Relaxed point defects in BeZnP4 (P41)

Each is one defect in a periodic cell, named by the atoms that it adds and removes. Nearby atoms may have rearranged, and its site needn't be the most stable one. Unless it was free, the lattice is the bulk crystal's, which may come from another functional.

P in place of one Be atom (Be15P65Zn16, charge +2, atomic moments summing to 0.5 μB), relaxed in r2SCAN:
96
Lattice="9.8654 0 0 0 9.8654 0 0 0 17.75" pbc="T T T"
P 4.03 4.416 0.828
P 5.657 0.915 0.932
Be 9.052 4.227 0.886
Be 4.087 9.184 0.887
Be 9.023 9.172 0.901
P 0.731 0.879 1.003
P 0.736 5.817 0.993
P 5.855 5.914 1.017
P 2.381 0.022 2.127
P 7.275 0.049 2.115
P 9.76 2.595 2.148
P 4.832 2.651 2.147
P 7.389 4.949 2.16
P 9.793 7.544 2.163
P 4.852 7.555 2.159
P 2.281 4.965 2.275
P 6.375 3.476 3.445
P 1.484 8.359 3.442
P 6.399 8.375 3.44
Zn 3.113 1.742 3.528
Zn 8.049 1.757 3.522
P 1.407 3.371 3.49
Zn 3.18 6.718 3.581
Zn 8.104 6.715 3.56
P 4.045 0.766 5.419
P 8.948 0.761 5.424
Be 0.659 4.106 5.415
Be 5.603 4.125 5.392
Be 0.673 9.043 5.36
Be 5.614 9.041 5.371
P 4.033 5.689 5.46
P 8.963 5.691 5.451
P 4.893 2.398 6.575
P 9.81 2.384 6.587
P 2.32 4.871 6.616
P 7.258 4.871 6.615
P 4.898 7.332 6.584
P 9.827 7.333 6.58
P 2.326 9.81 6.578
P 7.255 9.799 6.603
P 1.499 1.484 7.863
P 6.428 1.488 7.869
P 1.501 6.435 7.877
P 6.433 6.427 7.88
Zn 3.168 3.164 7.971
Zn 8.095 3.165 7.982
Zn 3.17 8.114 7.961
Zn 8.105 8.103 7.972
Be 0.838 0.68 9.782
Be 5.765 0.679 9.782
Be 0.836 5.617 9.784
Be 5.766 5.614 9.787
P 4.189 4.03 9.866
P 9.126 4.031 9.87
P 4.188 8.965 9.865
P 9.124 8.966 9.867
P 0.077 2.318 11.03
P 5.007 2.315 11.023
P 2.553 4.897 11.004
P 7.49 4.902 11.006
P 0.076 7.252 11.026
P 5.006 7.251 11.026
P 2.552 9.831 11.002
P 7.486 9.832 11.002
P 3.454 1.502 12.297
P 8.388 1.502 12.301
P 3.452 6.437 12.297
P 8.392 6.439 12.303
Zn 1.781 3.166 12.377
Zn 6.713 3.162 12.36
Zn 1.778 8.098 12.372
Zn 6.713 8.097 12.371
Be 4.252 0.797 14.187
Be 9.186 0.817 14.205
Be 4.255 5.767 14.2
Be 9.195 5.767 14.213
P 0.913 4.172 14.295
P 5.845 4.193 14.266
P 0.906 9.095 14.286
P 5.845 9.103 14.285
P 2.619 0.041 15.444
P 0.036 2.54 15.431
P 5.02 2.532 15.384
P 7.554 4.989 15.445
P 0.062 7.464 15.448
P 4.97 7.475 15.427
P 7.551 0.053 15.454
P 2.622 4.996 15.456
P 3.396 3.321 16.61
P 8.369 3.444 16.731
Zn 6.717 6.71 16.748
P 3.44 8.369 16.735
P 8.379 8.375 16.735
Zn 1.687 1.659 16.809
Zn 6.721 1.763 16.797
Zn 1.785 6.689 16.852

P in place of one Zn atom (Be16P65Zn15, charge +1, atomic moments summing to 0.9 μB), loosely relaxed in r2SCAN:
96
Lattice="9.8654 0 0 0 9.8654 0 0 0 17.75" pbc="T T T"
Be 4.067 4.203 0.913
Be 9.023 4.246 0.905
Be 8.933 9.084 0.92
Be 4.091 9.193 0.917
P 0.628 0.79 1.035
P 5.662 0.886 0.982
P 0.732 5.81 0.988
P 5.643 5.803 0.964
P 2.355 0.009 2.115
P 9.778 2.586 2.12
P 2.362 4.925 2.124
P 7.288 4.943 2.108
P 4.824 7.522 2.14
P 7.28 9.862 2.139
P 4.842 2.583 2.153
P 9.769 7.505 2.161
P 1.462 3.385 3.417
P 6.404 3.407 3.418
P 1.462 8.333 3.42
P 6.377 8.322 3.428
Zn 3.146 1.724 3.516
Zn 8.075 1.722 3.512
Zn 3.145 6.654 3.513
Zn 8.061 6.653 3.516
Be 0.673 4.082 5.346
Be 5.614 4.087 5.347
Be 0.679 9.023 5.348
P 4.026 0.733 5.424
P 8.966 0.739 5.421
P 4.03 5.669 5.423
P 8.957 5.666 5.42
Be 5.606 9.016 5.352
P 4.888 2.375 6.561
P 9.822 2.376 6.564
P 2.317 4.853 6.584
P 7.251 4.853 6.59
P 4.888 7.307 6.565
P 9.822 7.306 6.557
P 2.317 9.786 6.59
P 7.255 9.785 6.586
P 1.498 1.478 7.86
P 6.433 1.477 7.855
Zn 3.169 3.161 7.95
P 1.497 6.41 7.857
P 6.432 6.412 7.859
Zn 3.168 8.091 7.95
Zn 8.104 3.16 7.951
Zn 8.108 8.091 7.954
Be 0.831 0.684 9.776
Be 5.77 0.683 9.774
Be 0.84 5.624 9.785
Be 5.767 5.621 9.775
P 4.182 4.037 9.859
P 9.127 4.036 9.854
P 4.188 8.965 9.854
P 9.118 8.96 9.869
P 0.078 2.324 11.026
P 5.01 2.325 11.018
P 2.553 4.909 11.012
P 7.495 4.911 10.989
P 0.079 7.263 11.049
P 5.012 7.26 11.023
P 2.558 9.845 10.995
P 7.488 9.836 11.011
P 3.457 1.516 12.294
P 8.39 1.519 12.308
P 8.391 6.432 12.316
P 3.456 6.456 12.3
Zn 1.778 3.171 12.379
Zn 6.714 3.185 12.354
Zn 1.784 8.142 12.393
Zn 6.707 8.108 12.39
Be 9.171 0.821 14.233
Be 4.261 0.889 14.214
Be 9.205 5.748 14.228
Be 4.259 5.795 14.204
P 0.931 4.148 14.319
P 5.875 4.221 14.263
P 0.886 9.149 14.333
P 5.812 9.149 14.289
P 5.043 2.563 15.394
P 2.617 5.055 15.445
P 4.91 7.538 15.435
P 7.532 0.07 15.472
P 2.582 0.178 15.523
P 0.06 2.51 15.476
P 7.572 5.003 15.469
P 0.036 7.486 15.451
P 3.492 3.458 16.648
P 8.326 8.355 16.726
P 8.376 3.434 16.761
Zn 6.638 6.693 16.809
P 3.386 8.419 16.786
P 1.953 1.833 16.947
Zn 6.705 1.76 16.851
Zn 1.743 6.71 16.855

P in place of one Zn atom (Be16P65Zn15, charge +3), relaxed in r2SCAN:
96
Lattice="9.8654 0 0 0 9.8654 0 0 0 17.75" pbc="T T T"
Be 9.028 4.299 0.933
Be 8.967 9.131 0.864
Be 4.134 9.211 0.91
P 0.731 0.929 0.999
P 5.686 0.912 1.003
Be 4.06 4.206 0.982
P 0.739 5.845 1.009
P 5.646 5.806 0.972
P 7.319 0.022 2.121
P 2.428 0.073 2.112
P 9.824 2.646 2.138
P 7.301 4.979 2.121
P 4.851 7.549 2.138
P 9.79 7.573 2.142
P 4.877 2.601 2.193
P 2.368 4.977 2.157
P 6.445 3.434 3.436
P 1.475 8.411 3.4
P 6.407 8.356 3.419
Zn 8.091 1.725 3.527
P 1.492 3.429 3.452
Zn 3.163 6.714 3.529
Zn 8.091 6.701 3.525
Zn 3.177 1.773 3.567
P 4.041 0.743 5.443
P 8.985 0.759 5.431
Be 0.676 4.105 5.376
Be 5.627 4.106 5.364
P 4.039 5.691 5.424
P 8.97 5.686 5.421
Be 5.623 9.034 5.358
Be 0.696 9.058 5.358
P 4.905 2.389 6.57
P 9.835 2.395 6.578
P 2.334 4.867 6.59
P 7.266 4.871 6.595
P 4.902 7.324 6.569
P 9.843 7.327 6.551
P 2.332 9.799 6.606
P 7.272 9.801 6.586
P 1.506 1.49 7.871
P 6.443 1.482 7.862
Zn 3.176 3.165 7.946
P 1.503 6.422 7.858
P 6.443 6.427 7.863
Zn 8.12 8.099 7.948
Zn 8.105 3.166 7.955
Zn 3.176 8.094 7.956
Be 0.834 0.68 9.776
Be 5.775 0.678 9.774
Be 0.833 5.624 9.776
Be 5.77 5.621 9.776
P 4.19 4.034 9.854
P 9.116 4.036 9.864
P 4.195 8.951 9.867
P 9.118 8.963 9.877
P 0.07 2.322 11.021
P 5.012 2.321 11.011
P 2.554 4.904 10.995
P 7.484 4.908 11.008
P 5.011 7.244 11.039
P 0.071 7.258 11.05
P 2.558 9.828 10.998
P 7.489 9.832 11.024
P 3.457 1.508 12.28
P 8.39 1.522 12.313
Zn 1.792 3.155 12.327
P 3.452 6.427 12.311
P 8.385 6.43 12.321
Zn 6.702 3.172 12.359
Zn 1.795 8.104 12.369
Zn 6.707 8.097 12.379
Be 9.151 0.796 14.212
Be 4.261 0.861 14.172
Be 9.182 5.732 14.213
Be 4.234 5.76 14.227
P 0.952 4.142 14.276
P 5.82 4.164 14.299
P 0.859 9.109 14.305
P 5.804 9.127 14.278
P 2.582 0.068 15.437
P 4.997 2.502 15.433
P 0.024 7.46 15.447
P 4.916 7.516 15.433
P 7.518 0.056 15.456
P 0.065 2.534 15.479
P 2.572 5.003 15.499
P 7.552 4.954 15.475
P 3.421 3.406 16.721
P 8.324 8.352 16.716
P 1.749 1.734 16.76
P 8.353 3.438 16.818
Zn 6.641 6.68 16.821
P 3.401 8.394 16.795
Zn 6.704 1.733 16.861
Zn 1.722 6.712 16.87

P in place of one Zn atom (Be16P65Zn15, charge -1), loosely relaxed in r2SCAN:
96
Lattice="9.8654 0 0 0 9.8654 0 0 0 17.75" pbc="T T T"
Be 4.098 4.221 0.873
Be 9.013 4.218 0.874
Be 4.054 9.184 0.927
P 0.549 0.689 0.968
P 5.637 0.861 0.968
P 0.726 5.793 0.975
P 5.654 5.819 0.978
Be 8.911 9.044 0.997
P 9.757 2.531 2.053
P 4.814 2.573 2.119
P 2.359 4.893 2.097
P 7.286 4.92 2.115
P 2.269 9.833 2.087
P 9.747 7.443 2.192
P 4.795 7.505 2.158
P 7.248 9.837 2.156
P 1.423 3.355 3.372
P 6.378 3.385 3.407
P 1.441 8.292 3.435
P 6.342 8.307 3.448
Zn 3.101 1.689 3.451
Zn 8.079 1.719 3.467
Zn 3.109 6.624 3.503
Zn 8.026 6.634 3.527
Be 0.667 4.063 5.317
Be 5.599 4.073 5.333
Be 0.662 9 5.342
P 4.004 0.734 5.4
P 8.948 0.731 5.404
P 4.014 5.656 5.419
P 8.941 5.652 5.426
Be 5.583 9.009 5.356
P 4.872 2.366 6.554
P 9.81 2.362 6.553
P 2.302 4.84 6.584
P 7.233 4.841 6.593
P 4.871 7.295 6.565
P 9.804 7.292 6.565
P 2.305 9.778 6.582
P 7.242 9.779 6.585
P 1.491 1.472 7.855
P 6.422 1.474 7.853
P 1.493 6.405 7.857
P 6.421 6.407 7.859
Zn 3.164 3.158 7.957
Zn 8.103 3.158 7.951
Zn 3.163 8.092 7.953
Zn 8.099 8.088 7.961
Be 0.834 0.693 9.78
Be 5.76 0.694 9.776
P 9.149 4.054 9.838
Be 0.853 5.648 9.797
Be 5.762 5.635 9.779
P 4.18 4.048 9.865
P 4.178 8.979 9.858
P 9.123 8.97 9.865
P 2.557 -0.001 11.012
P 0.088 2.337 11.021
P 5.018 2.344 11.031
P 2.557 4.93 11.022
P 7.52 4.942 10.959
P 5.011 7.279 11.028
P 7.488 9.854 10.995
P 0.098 7.295 11.068
P 3.465 1.536 12.314
P 8.404 1.524 12.306
Zn 6.761 3.217 12.329
P 3.455 6.483 12.309
P 8.397 6.459 12.314
Zn 1.771 3.201 12.408
Zn 6.708 8.143 12.397
Zn 1.782 8.19 12.469
P 5.942 4.297 14.204
Be 4.278 5.814 14.199
Be 9.23 5.797 14.241
Be 4.298 0.922 14.253
Be 9.19 0.883 14.27
P 0.894 4.154 14.336
P 5.844 9.172 14.314
P 0.939 9.237 14.417
P 5.124 2.635 15.335
P 2.64 5.05 15.42
P 4.929 7.544 15.432
P 7.564 0.087 15.504
P 0.024 2.542 15.49
P 7.581 5.082 15.453
P 0.062 7.534 15.463
P 2.692 0.28 15.653
P 3.62 3.496 16.597
P 8.358 3.473 16.709
Zn 1.774 6.701 16.839
Zn 6.642 6.713 16.813
P 3.42 8.407 16.785
P 8.336 8.358 16.753
Zn 6.712 1.785 16.855
P 2.427 1.809 17.247

P in place of one Zn atom (Be16P65Zn15, charge +2, atomic moments summing to 0.5 μB), loosely relaxed in r2SCAN:
96
Lattice="9.8654 0 0 0 9.8654 0 0 0 17.75" pbc="T T T"
Be 4.088 4.24 0.948
Be 9.02 4.269 0.927
Be 8.915 9.083 0.898
Be 4.103 9.197 0.912
P 0.613 0.805 0.997
P 5.663 0.898 0.992
P 0.732 5.819 0.995
P 5.658 5.821 0.986
P 2.357 0.028 2.092
P 7.282 0.004 2.136
P 9.784 2.603 2.118
P 2.362 4.945 2.136
P 7.295 4.956 2.128
P 4.835 7.542 2.149
P 9.764 7.522 2.149
P 4.851 2.598 2.166
P 1.469 3.392 3.418
P 6.415 3.412 3.43
P 6.385 8.339 3.438
P 1.454 8.36 3.402
Zn 3.151 1.73 3.519
Zn 8.078 1.722 3.516
Zn 3.149 6.679 3.516
Zn 8.069 6.674 3.527
Be 0.677 9.033 5.347
P 4.025 0.735 5.425
P 8.966 0.743 5.423
Be 0.671 4.085 5.352
Be 5.614 4.093 5.355
P 4.03 5.677 5.42
P 8.961 5.672 5.42
Be 5.606 9.024 5.36
P 4.889 2.378 6.561
P 9.823 2.38 6.565
P 2.32 4.857 6.583
P 7.255 4.859 6.591
P 4.89 7.312 6.565
P 9.826 7.313 6.555
P 2.317 9.788 6.59
P 7.258 9.789 6.589
P 1.498 1.48 7.86
P 6.434 1.48 7.856
Zn 3.167 3.161 7.945
Zn 8.102 3.162 7.948
P 1.498 6.414 7.855
P 6.434 6.416 7.858
Zn 3.169 8.093 7.948
Zn 8.109 8.094 7.956
Be 0.836 0.68 9.774
Be 5.776 0.683 9.774
Be 0.842 5.624 9.778
Be 5.77 5.619 9.767
P 4.185 4.033 9.854
P 9.13 4.034 9.851
P 4.195 8.963 9.853
P 9.12 8.959 9.878
P 0.081 2.324 11.021
P 5.01 2.321 11.013
P 2.557 4.908 11.004
P 7.497 4.909 10.986
P 5.02 7.256 11.017
P 2.563 9.836 10.995
P 7.496 9.839 11.026
P 0.083 7.257 11.052
P 3.458 1.511 12.289
P 8.399 1.529 12.315
Zn 6.712 3.181 12.337
P 8.394 6.425 12.318
P 3.464 6.451 12.291
Zn 1.789 3.162 12.355
Zn 1.796 8.125 12.383
Zn 6.708 8.104 12.386
Be 9.17 0.809 14.228
Be 4.246 0.894 14.212
Be 9.207 5.726 14.222
Be 4.264 5.791 14.187
P 0.968 4.136 14.313
P 5.869 4.194 14.256
P 0.866 9.117 14.315
P 5.801 9.146 14.285
P 5.02 2.569 15.415
P 0.025 7.465 15.448
P 4.92 7.525 15.425
P 2.546 0.101 15.499
P 7.523 0.066 15.461
P 0.111 2.505 15.532
P 7.579 4.956 15.467
P 2.623 5.062 15.452
P 3.554 3.573 16.68
P 8.314 8.346 16.712
P 8.362 3.426 16.808
Zn 6.641 6.666 16.81
P 3.398 8.393 16.789
P 1.742 1.693 16.904
Zn 6.69 1.742 16.851
Zn 1.728 6.708 16.862
